Tetragonal Zr2VSi2 from first principles

Zr2VSi2 was built from Hf2TaSi2 (P4/mbm; itself a constructed crystal) by replacing Ta by V, then replacing Hf by Zr.

How was it computed?
Structure relaxed by r2SCAN in the program VASP. Relaxed separately: PBEsol (VASP) and the machine-learned potential PET-OMat-S.

Computing times, on virtual CPUs of a shared AMD EPYC server
Method | k-points | One run
r2SCAN (VASP) | 5×5×9 | not given
PBEsol (VASP) | 5×5×9 | not given
SCAN+rVV10 (VASP) | 5×5×9 | not given
PET-OMat-S | n/a | under 1 s on 1 CPU
PBEsol+DMFT (w2dynamics) | 10×6×6 | 7.9 min on 8 CPUs
One run is the wall time to compute the 10-atom cell from scratch, at fixed geometry with those k-points, plus any analysis of its bands, orbitals and charges, which differs between methods. DMFT's k-points and times are for primitive cells, which can have fewer atoms, and one run covers its bands and all the iterations of its loop.

Optical values are for the mean permittivity over polarisations, from direct transitions, broadened by 0.1 eV or more, and lack excitons, local fields and phonons. They have a k-mesh of their own (8×8×14), which can leave them a few per cent off. Free electrons have Gaussian fillings of 0.2 eV here, and an assumed damping of 0.1 eV. In tests on known metals, the reflectance of orange or red light was typically 5 points off, but up to 30 in coloured ones such as copper and gold. In tests on known crystals, the index and extinction at 193 nm were typically 0.1 off, and at times 0.6. The density of states is a broadened average over interpolated bands, and can be 20% or more from the value at the Fermi level itself.

What does the calculation predict?
Formation energy (eV/atom): r2SCAN gives −0.809, PBEsol gives −0.825, PET-OMat-S gives −0.764
Volume per atom (Å³): r2SCAN gives 16.94, PBEsol gives 16.57, PET-OMat-S gives 17.08
Reflectance at 589 nm (%): r2SCAN gives 49.6, PBEsol gives 49.3
Refractive index at 589 nm: r2SCAN gives 3.21, PBEsol gives 3.24
Extinction coefficient at 193 nm: r2SCAN gives 2.27, PBEsol gives 2.57
Bulk modulus (GPa): PET-OMat-S gives 142
Density of states at E_F (states/eV per atom): r2SCAN gives 0.52, PBEsol gives 0.57

It has no band gap in r2SCAN, and the states at the Fermi level are mainly V d and Zr d. Dynamical mean-field theory (PBEsol+DMFT in w2dynamics; U = 4.9 eV and J = 0.64 eV on V d) describes the paramagnet at 600 K. Such results depend on U and J. The paramagnet is a Fermi liquid. It has a mass enhancement of 1.3 and no large unscreened d moment.

What is known of its stability?
At 0 K, PET-OMat-S finds no imaginary vibration in a supercell of 80 atoms.

Where are the atoms?
The crystal is tetragonal (P4/mbm). Its primitive cell in fractional coordinates:
a, b, c = 6.671, 6.671, 3.808 Å; α, β, γ = 90°, 90°, 90°
Si 0.3722 0.8722 0.5
Si 0.6278 0.1278 0.5
Si 0.1278 0.3722 0.5
Si 0.8722 0.6278 0.5
Zr 0.1754 0.6754 0
Zr 0.8246 0.3246 0
Zr 0.3246 0.1754 0
Zr 0.6754 0.8246 0
V 0 0 0.5
V 0.5 0.5 0.5